Relaxed structures from a DFT study of Al on Ga's site at the threading edge (a-type) dislocation in GaN (P63mc)

They can include metastable forms and reference structures, such as a clean host or a free molecule. Learned potentials proposed many of the starting structures, and made any amorphous part.

The defect in the dipole's cell (AlGa339N340, charge +1, net moment 1 μB), relaxed in r2SCAN:
680
Lattice="27.1054 0 -0.0001 1.511 27.6512 -0.0001 0 0 10.3674" pbc="T T T"
Ga 16.187 1.614 -0.001
Ga 19.519 1.556 -0.001
Ga 12.818 1.769 -0.001
Ga 7.865 4.753 -0.001
Ga 17.971 9.803 0.002
Ga 21.073 9.768 0.002
Ga 24.165 9.847 0.001
Ga 14.908 9.944 0.001
Ga 11.893 10.132 -0.001
Ga 19.517 12.536 0.005
Ga 22.579 12.559 0.003
Ga 16.494 12.691 0.003
Ga 13.499 12.897 0.001
Ga 21.036 15.247 0.002
Ga 18.051 15.417 0.004
Ga 15.077 15.665 0.005
Ga 12.078 15.865 0.003
Ga 2.894 15.975 -0.001
Ga 9.045 16.016 0.001
Ga 5.967 16.057 -0.001
Ga 19.648 18.096 0.006
Ga 16.731 18.419 0.01
Ga 25.327 18.48 0.002
Ga 13.7 18.608 0.006
Ga 1.269 18.686 0.001
Ga 10.623 18.749 0.003
Ga 4.376 18.797 0
Ga 7.506 18.817 0.001
Ga 18.864 21.111 0.02
Ga 12.34 21.45 0.001
Ga 9.117 21.543 0
Ga 21.032 23.706 0.008
Ga 17.526 23.897 0.009
Ga 24.547 23.921 0.004
Ga 14.142 24.08 0.003
Ga 27.949 24.105 0
Ga 10.807 24.228 0
Ga 7.506 24.285 -0.001
Ga 19.344 26.497 0.002
Ga 22.719 26.499 0.001
Ga 15.939 26.663 0.004
Ga 26.141 26.669 0.001
Ga 2.443 26.844 -0.001
Ga 12.552 26.84 0.001
N 2.091 7.362 1.95
N 5.21 7.798 1.948
N 6.779 7.808 1.949
N 17.975 9.814 1.947
N 21.076 9.777 1.945
N 24.169 9.858 1.944
N 14.905 9.957 1.948
N 11.877 10.148 1.944
N 27.208 10.056 1.941
N 3.033 10.379 1.921
N 8.942 10.421 1.922
N 5.986 10.653 1.897
N 19.524 12.556 1.94
N 22.571 12.579 1.938
N 16.504 12.708 1.944
N 25.577 12.779 1.938
N 13.509 12.92 1.946
N 1.432 13.071 1.935
N 10.533 13.14 1.938
N 4.435 13.297 1.927
N 7.525 13.318 1.928
N 21.032 15.282 1.925
N 18.053 15.432 1.938
N 24.012 15.475 1.932
N 15.087 15.689 1.949
N 26.966 15.788 1.94
N 12.09 15.884 1.944
N 2.881 15.994 1.938
N 9.057 16.035 1.94
N 5.967 16.072 1.938
N 19.592 18.131 1.941
N 22.461 18.11 1.909
N 25.346 18.501 1.94
N 13.692 18.625 1.949
N 1.275 18.699 1.942
N 4.378 18.804 1.944
N 7.509 18.823 1.945
N 10.625 18.76 1.947
N 23.409 21.171 1.936
N 26.563 21.345 1.947
N 19.52 1.53 1.964
N 16.192 1.586 1.965
N 22.856 1.573 1.964
N 12.819 1.743 1.965
N 26.248 1.724 1.963
N 2.559 1.909 1.965
N 9.422 1.924 1.967
N 5.994 2.086 1.972
N 17.88 4.277 1.959
N 21.163 4.263 1.958
N 24.471 4.334 1.959
N 14.585 4.37 1.96
N 0.729 4.494 1.961
N 11.242 4.534 1.963
N 4.167 4.707 1.97
N 7.817 4.726 1.971
N 19.522 7.008 1.953
N 22.732 7.029 1.952
N 16.321 7.074 1.954
N 25.954 7.144 1.952
N 13.119 7.214 1.955
N 9.891 7.414 1.952
N 16.705 18.441 1.95
N 18.693 21.105 1.971
N 15.511 21.303 1.952
N 12.324 21.448 1.955
N 2.67 21.484 1.951
N 9.116 21.538 1.953
N 5.896 21.551 1.952
N 21.031 23.634 1.988
N 17.527 23.867 1.976
N 24.548 23.894 1.97
N 14.142 24.06 1.965
N 27.951 24.08 1.961
N 4.196 24.223 1.959
N 10.81 24.209 1.961
N 7.507 24.268 1.96
N 19.351 26.458 1.973
N 22.712 26.459 1.972
N 15.945 26.63 1.968
N 26.137 26.634 1.965
N 2.44 26.812 1.963
N 12.556 26.812 1.965
N 5.83 26.966 1.965
N 9.18 26.966 1.966
Ga 22.221 19.875 2.55
Ga 17.848 0.676 2.592
Ga 21.192 0.676 2.592
Ga 14.472 0.826 2.593
Ga 24.585 0.825 2.592
Ga 0.888 1.001 2.592
Ga 11.084 1.004 2.593
Ga 4.308 1.171 2.59
Ga 7.68 1.173 2.59
Ga 16.215 3.438 2.591
Ga 19.519 3.382 2.591
Ga 22.83 3.423 2.59
Ga 12.88 3.587 2.591
Ga 26.186 3.565 2.59
Ga 2.483 3.751 2.594
Ga 9.497 3.769 2.595
Ga 5.995 3.967 2.595
Ga 17.906 6.122 2.592
Ga 21.134 6.106 2.591
Ga 14.683 6.216 2.591
Ga 24.374 6.175 2.59
Ga 0.529 6.332 2.588
Ga 11.447 6.377 2.589
Ga 3.818 6.532 2.589
Ga 8.173 6.554 2.591
Ga 19.517 8.845 2.595
Ga 16.398 8.914 2.595
Ga 22.649 8.865 2.594
Ga 25.758 8.979 2.594
Ga 13.321 9.057 2.595
Ga 1.7 9.187 2.594
Ga 10.289 9.247 2.595
Ga 4.609 9.555 2.586
Ga 7.376 9.571 2.586
Ga 17.975 11.642 2.597
Ga 21.056 11.6 2.596
Ga 24.132 11.685 2.594
Ga 14.942 11.798 2.595
Ga 27.151 11.896 2.59
Ga 11.944 11.998 2.592
Ga 3.006 12.199 2.589
Ga 8.971 12.242 2.59
Ga 5.986 12.408 2.588
Ga 19.506 14.361 2.599
Ga 22.575 14.385 2.595
Ga 16.496 14.536 2.596
Ga 25.582 14.604 2.59
Ga 13.522 14.766 2.593
Ga 1.436 14.9 2.59
Ga 10.528 14.97 2.591
Ga 4.444 15.1 2.591
Ga 7.505 15.121 2.591
Ga 21.031 17.05 2.595
Ga 18.049 17.232 2.597
Ga 24.019 17.277 2.591
Ga 15.128 17.531 2.598
Ga 26.934 17.62 2.591
Ga 12.115 17.72 2.593
Ga 2.858 17.815 2.591
Ga 5.95 17.892 2.591
Ga 9.051 17.858 2.592
Al 19.784 19.814 2.623
Ga 16.978 20.266 2.591
Ga 25.083 20.317 2.587
Ga 13.862 20.455 2.59
Ga 28.218 20.521 2.586
Ga 4.305 20.63 2.588
Ga 10.693 20.589 2.589
Ga 7.503 20.652 2.589
Ga 19.172 22.918 2.607
Ga 22.898 22.954 2.6
Ga 15.763 23.126 2.594
Ga 26.317 23.164 2.588
Ga 2.561 23.314 2.588
Ga 12.433 23.281 2.59
Ga 5.864 23.385 2.589
Ga 9.144 23.373 2.589
Ga 21.03 25.554 2.593
Ga 17.602 25.716 2.594
Ga 24.471 25.735 2.591
Ga 14.205 25.897 2.593
Ga 27.885 25.914 2.591
Ga 4.167 26.063 2.59
Ga 7.505 26.112 2.589
Ga 10.836 26.053 2.591
N 17.91 6.126 4.545
N 21.127 6.113 4.544
N 14.708 6.216 4.544
N 24.348 6.181 4.542
N 0.447 6.323 4.538
N 11.533 6.364 4.54
N 3.561 6.49 4.519
N 8.436 6.511 4.52
N 19.514 8.842 4.539
N 16.401 8.905 4.539
N 22.642 8.862 4.537
N 13.339 9.042 4.537
N 25.741 8.969 4.534
N 1.661 9.168 4.529
N 10.332 9.224 4.531
N 4.537 9.54 4.498
N 7.452 9.557 4.499
N 17.966 11.63 4.535
N 21.055 11.593 4.534
N 24.139 11.674 4.532
N 14.936 11.783 4.536
N 27.156 11.883 4.531
N 11.941 11.979 4.535
N 3.002 12.194 4.52
N 8.977 12.236 4.522
N 5.987 12.373 4.509
N 19.497 14.347 4.529
N 22.584 14.37 4.525
N 16.491 14.527 4.535
N 25.586 14.599 4.528
N 13.516 14.748 4.538
N 1.44 14.892 4.529
N 10.522 14.96 4.533
N 4.45 15.085 4.525
N 7.498 15.106 4.526
N 21.031 17.012 4.508
N 18.079 17.242 4.524
N 23.983 17.291 4.517
N 15.149 17.519 4.543
N 26.913 17.614 4.533
N 12.121 17.71 4.54
N 2.851 17.808 4.534
N 9.048 17.85 4.537
N 5.946 17.887 4.535
N 20.211 19.852 4.487
N 21.8 19.869 4.501
N 17.138 20.248 4.548
N 24.921 20.306 4.541
N 28.169 20.522 4.544
N 4.289 20.635 4.544
N 10.705 20.591 4.546
N 7.501 20.656 4.544
N 5.861 23.4 4.55
N 17.845 0.697 4.56
N 21.194 0.698 4.559
N 14.471 0.849 4.557
N 24.583 0.852 4.555
N 0.885 1.029 4.556
N 11.085 1.027 4.557
N 4.312 1.204 4.56
N 7.675 1.203 4.561
N 19.518 3.396 4.552
N 22.827 3.442 4.551
N 16.216 3.453 4.552
N 12.888 3.602 4.552
N 26.176 3.584 4.551
N 2.469 3.765 4.558
N 9.512 3.779 4.56
N 5.995 4.026 4.571
N 13.91 20.452 4.55
N 19.209 22.936 4.577
N 22.854 22.96 4.568
N 15.786 23.128 4.563
N 26.292 23.171 4.556
N 2.551 23.33 4.551
N 12.441 23.293 4.555
N 9.145 23.386 4.551
N 21.03 25.577 4.569
N 17.605 25.738 4.561
N 24.465 25.756 4.559
N 14.209 25.918 4.558
N 27.88 25.939 4.555
N 4.168 26.09 4.555
N 7.505 26.133 4.555
N 10.834 26.076 4.557
Ga 4.884 7.715 5.083
Ga 7.11 7.731 5.084
Ga 16.187 1.615 5.183
Ga 19.519 1.556 5.183
Ga 22.86 1.605 5.182
Ga 12.818 1.77 5.183
Ga 26.248 1.755 5.182
Ga 2.555 1.935 5.181
Ga 9.425 1.947 5.182
Ga 5.995 2.122 5.179
Ga 17.88 4.293 5.181
Ga 21.161 4.28 5.181
Ga 14.59 4.386 5.179
Ga 24.465 4.353 5.179
Ga 0.711 4.509 5.176
Ga 11.261 4.545 5.176
Ga 4.121 4.735 5.182
Ga 7.865 4.753 5.183
Ga 19.521 7.011 5.182
Ga 22.719 7.034 5.18
Ga 16.331 7.074 5.181
Ga 25.911 7.145 5.177
Ga 13.164 7.21 5.178
Ga 1.946 7.352 5.177
Ga 10.041 7.401 5.178
Ga 17.971 9.803 5.186
Ga 21.073 9.768 5.186
Ga 24.165 9.848 5.185
Ga 14.908 9.943 5.184
Ga 27.194 10.044 5.182
Ga 11.893 10.131 5.183
Ga 3.012 10.376 5.176
Ga 8.967 10.417 5.177
Ga 5.989 10.576 5.164
Ga 19.516 12.536 5.19
Ga 22.579 12.559 5.188
Ga 16.493 12.69 5.187
Ga 25.588 12.763 5.183
Ga 13.498 12.897 5.185
Ga 1.443 13.058 5.18
Ga 10.525 13.126 5.182
Ga 4.451 13.267 5.179
Ga 7.513 13.288 5.18
Ga 21.035 15.244 5.196
Ga 18.047 15.413 5.194
Ga 24.018 15.46 5.187
Ga 15.075 15.663 5.189
Ga 26.979 15.768 5.183
Ga 12.078 15.865 5.186
Ga 2.894 15.975 5.183
Ga 9.045 16.016 5.184
Ga 5.967 16.057 5.183
Ga 19.634 18.074 5.208
Ga 22.413 18.098 5.195
Ga 16.726 18.414 5.2
Ga 25.326 18.478 5.191
Ga 13.698 18.607 5.191
Ga 1.268 18.685 5.186
Ga 10.622 18.749 5.187
Ga 4.375 18.797 5.184
Ga 7.505 18.817 5.184
Ga 18.822 21.129 5.205
Ga 23.223 21.154 5.19
Ga 15.569 21.291 5.191
Ga 26.5 21.339 5.184
Ga 12.338 21.45 5.185
Ga 2.652 21.491 5.182
Ga 9.117 21.543 5.184
Ga 5.89 21.559 5.182
Ga 21.029 23.708 5.201
Ga 17.522 23.904 5.197
Ga 24.549 23.924 5.192
Ga 14.14 24.08 5.188
Ga 27.949 24.105 5.184
Ga 4.197 24.244 5.182
Ga 10.807 24.228 5.184
Ga 7.505 24.285 5.183
Ga 19.343 26.498 5.186
Ga 22.719 26.5 5.185
Ga 15.938 26.664 5.187
Ga 26.141 26.67 5.185
Ga 2.443 26.844 5.183
Ga 12.552 26.84 5.185
Ga 5.834 26.994 5.182
Ga 9.175 26.992 5.182
N 19.52 1.531 7.148
N 16.191 1.587 7.149
N 22.856 1.574 7.148
N 12.818 1.745 7.148
N 26.249 1.725 7.146
N 2.559 1.909 7.149
N 17.88 4.278 7.143
N 21.163 4.264 7.142
N 24.472 4.334 7.143
N 14.585 4.371 7.144
N 0.73 4.495 7.145
N 11.242 4.535 7.147
N 19.523 7.009 7.137
N 22.732 7.03 7.136
N 16.321 7.074 7.138
N 25.954 7.144 7.136
N 13.119 7.214 7.138
N 2.091 7.361 7.133
N 9.891 7.414 7.135
N 5.21 7.797 7.132
N 6.779 7.808 7.133
N 17.975 9.816 7.131
N 21.076 9.778 7.129
N 24.169 9.859 7.128
N 14.905 9.957 7.131
N 11.877 10.148 7.128
N 27.209 10.056 7.125
N 3.033 10.379 7.105
N 8.942 10.421 7.106
N 5.986 10.652 7.081
N 19.524 12.56 7.124
N 22.571 12.582 7.122
N 16.503 12.707 7.128
N 25.579 12.778 7.122
N 13.509 12.919 7.129
N 1.433 13.07 7.119
N 10.532 13.139 7.121
N 4.435 13.296 7.111
N 7.525 13.317 7.111
N 21.034 15.293 7.114
N 18.047 15.433 7.126
N 24.018 15.474 7.117
N 15.084 15.688 7.132
N 26.969 15.786 7.124
N 12.088 15.883 7.128
N 2.882 15.993 7.121
N 9.057 16.035 7.123
N 5.967 16.072 7.122
N 19.573 18.115 7.108
N 22.481 18.131 7.099
N 16.696 18.443 7.137
N 25.358 18.501 7.125
N 13.687 18.624 7.133
N 1.28 18.698 7.126
N 4.379 18.804 7.127
N 7.509 18.823 7.129
N 10.623 18.76 7.13
N 18.595 21.152 7.126
N 23.455 21.174 7.113
N 15.498 21.299 7.141
N 26.572 21.343 7.133
N 12.319 21.448 7.138
N 2.674 21.485 7.134
N 9.114 21.538 7.137
N 5.896 21.552 7.136
N 14.139 24.061 7.148
N 27.952 24.081 7.144
N 4.196 24.223 7.143
N 10.809 24.21 7.145
N 7.506 24.268 7.144
N 26.138 26.636 7.149
N 2.441 26.813 7.147
N 12.555 26.813 7.149
N 5.83 26.967 7.149
N 9.18 26.967 7.15
N 9.422 1.924 7.15
N 5.994 2.086 7.156
N 4.167 4.707 7.153
N 7.817 4.726 7.155
N 21.029 23.639 7.174
N 17.517 23.883 7.161
N 24.553 23.9 7.155
N 19.35 26.461 7.157
N 22.712 26.461 7.156
N 15.942 26.635 7.152
Ga 19.912 19.935 7.701
Ga 22.142 19.951 7.689
Ga 17.849 0.678 7.776
Ga 21.192 0.677 7.775
Ga 14.47 0.829 7.777
Ga 24.585 0.826 7.775
Ga 0.888 1.002 7.776
Ga 11.083 1.005 7.777
Ga 4.308 1.171 7.773
Ga 7.679 1.173 7.774
Ga 16.215 3.439 7.775
Ga 19.519 3.382 7.775
Ga 22.83 3.424 7.774
Ga 12.879 3.589 7.775
Ga 26.186 3.566 7.774
Ga 2.483 3.751 7.778
Ga 9.497 3.769 7.779
Ga 5.995 3.967 7.779
Ga 17.906 6.122 7.775
Ga 21.134 6.106 7.775
Ga 14.683 6.217 7.775
Ga 24.374 6.176 7.774
Ga 0.529 6.332 7.772
Ga 11.447 6.378 7.773
Ga 3.818 6.532 7.773
Ga 8.173 6.554 7.775
Ga 19.517 8.845 7.778
Ga 16.398 8.915 7.779
Ga 22.649 8.866 7.778
Ga 25.757 8.979 7.777
Ga 13.321 9.057 7.778
Ga 1.7 9.187 7.777
Ga 10.289 9.247 7.778
Ga 4.61 9.554 7.77
Ga 7.376 9.571 7.77
Ga 17.976 11.644 7.78
Ga 21.056 11.603 7.779
Ga 24.132 11.687 7.777
Ga 14.942 11.798 7.779
Ga 27.152 11.895 7.774
Ga 11.943 11.998 7.776
Ga 3.007 12.198 7.772
Ga 8.971 12.242 7.773
Ga 5.987 12.408 7.772
Ga 19.508 14.37 7.781
Ga 22.575 14.391 7.778
Ga 16.494 14.536 7.78
Ga 25.583 14.604 7.774
Ga 13.521 14.765 7.777
Ga 1.437 14.899 7.773
Ga 10.527 14.97 7.775
Ga 4.445 15.099 7.775
Ga 7.505 15.121 7.775
Ga 21.034 17.083 7.769
Ga 18.052 17.245 7.785
Ga 24.016 17.286 7.77
Ga 15.126 17.531 7.781
Ga 26.938 17.619 7.775
Ga 12.112 17.719 7.777
Ga 2.86 17.814 7.775
Ga 5.951 17.892 7.774
Ga 9.05 17.857 7.775
Ga 16.982 20.264 7.786
Ga 25.08 20.315 7.772
Ga 13.857 20.454 7.774
Ga 28.221 20.521 7.77
Ga 4.306 20.63 7.771
Ga 10.691 20.589 7.773
Ga 7.503 20.652 7.773
Ga 19.16 22.92 7.788
Ga 22.903 22.942 7.778
Ga 15.761 23.124 7.774
Ga 26.318 23.162 7.77
Ga 2.562 23.314 7.771
Ga 12.432 23.281 7.774
Ga 5.864 23.385 7.772
Ga 9.143 23.373 7.773
Ga 21.03 25.554 7.777
Ga 17.598 25.723 7.779
Ga 24.472 25.737 7.776
Ga 14.204 25.899 7.777
Ga 27.886 25.915 7.775
Ga 4.167 26.064 7.773
Ga 7.505 26.112 7.773
Ga 10.836 26.053 7.775
N 17.845 0.696 9.743
N 21.194 0.698 9.743
N 14.472 0.848 9.741
N 24.583 0.852 9.739
N 0.885 1.029 9.74
N 11.085 1.027 9.741
N 4.312 1.204 9.744
N 7.675 1.203 9.745
N 19.518 3.396 9.736
N 22.827 3.442 9.735
N 16.216 3.453 9.736
N 12.888 3.602 9.736
N 26.176 3.584 9.735
N 2.469 3.765 9.742
N 9.512 3.779 9.743
N 17.91 6.126 9.729
N 21.127 6.113 9.728
N 14.708 6.216 9.727
N 24.348 6.181 9.726
N 0.447 6.323 9.722
N 11.533 6.364 9.724
N 3.561 6.49 9.702
N 8.436 6.511 9.704
N 19.514 8.842 9.722
N 16.401 8.905 9.722
N 22.643 8.862 9.721
N 13.34 9.042 9.72
N 25.741 8.969 9.717
N 1.661 9.168 9.713
N 10.332 9.224 9.715
N 4.538 9.54 9.682
N 7.452 9.556 9.683
N 17.966 11.63 9.719
N 21.055 11.593 9.718
N 24.139 11.673 9.715
N 14.937 11.784 9.72
N 27.156 11.882 9.714
N 11.942 11.979 9.719
N 3.002 12.194 9.704
N 8.978 12.236 9.706
N 5.988 12.373 9.692
N 19.498 14.346 9.712
N 22.586 14.369 9.709
N 16.493 14.528 9.719
N 25.588 14.597 9.713
N 13.517 14.749 9.722
N 1.441 14.891 9.713
N 10.522 14.96 9.716
N 4.451 15.085 9.709
N 7.499 15.106 9.71
N 21.033 17.012 9.689
N 18.089 17.249 9.717
N 23.989 17.288 9.702
N 15.152 17.52 9.727
N 26.916 17.614 9.718
N 12.122 17.711 9.724
N 2.852 17.808 9.718
N 9.049 17.85 9.721
N 5.947 17.887 9.719
N 20.253 19.857 9.749
N 21.818 19.868 9.743
N 17.148 20.256 9.748
N 24.926 20.308 9.731
N 13.911 20.452 9.736
N 28.171 20.523 9.729
N 4.29 20.635 9.728
N 10.706 20.591 9.731
N 7.502 20.656 9.728
N 22.857 22.958 9.75
N 15.786 23.13 9.744
N 26.294 23.172 9.739
N 2.552 23.331 9.735
N 12.441 23.293 9.739
N 5.861 23.401 9.734
N 9.145 23.386 9.735
N 17.606 25.736 9.748
N 24.465 25.756 9.744
N 14.209 25.918 9.742
N 27.88 25.94 9.739
N 4.168 26.09 9.739
N 7.505 26.133 9.738
N 10.834 26.076 9.741
N 5.995 4.026 9.755
N 19.21 22.931 9.763
N 21.031 25.577 9.754
Ga 4.884 7.715 10.266
Ga 7.11 7.731 10.268
Ga 5.989 10.576 10.348
Ga 22.86 1.605 10.366
Ga 26.248 1.755 10.366
Ga 2.555 1.935 10.365
Ga 9.425 1.947 10.366
Ga 5.995 2.122 10.363
Ga 17.88 4.293 10.365
Ga 21.161 4.28 10.364
Ga 14.59 4.386 10.363
Ga 24.465 4.353 10.362
Ga 0.711 4.509 10.359
Ga 11.261 4.545 10.36
Ga 4.121 4.735 10.366
Ga 19.521 7.011 10.365
Ga 22.719 7.033 10.364
Ga 16.331 7.074 10.364
Ga 25.911 7.145 10.361
Ga 13.164 7.21 10.361
Ga 1.946 7.352 10.361
Ga 10.041 7.401 10.361
Ga 27.195 10.044 10.366
Ga 3.012 10.376 10.36
Ga 8.967 10.417 10.36
Ga 25.589 12.762 10.366
Ga 1.443 13.058 10.364
Ga 10.525 13.126 10.366
Ga 4.451 13.267 10.363
Ga 7.513 13.288 10.364
Ga 24.019 15.46 10.366
Ga 26.98 15.768 10.366
Ga 22.418 18.106 10.352
Ga 23.209 21.142 10.36
Ga 15.576 21.293 10.366
Ga 26.5 21.339 10.361
Ga 2.653 21.491 10.365
Ga 5.891 21.559 10.366
Ga 4.197 24.245 10.366
Ga 5.834 26.994 10.365
Ga 9.175 26.992 10.366
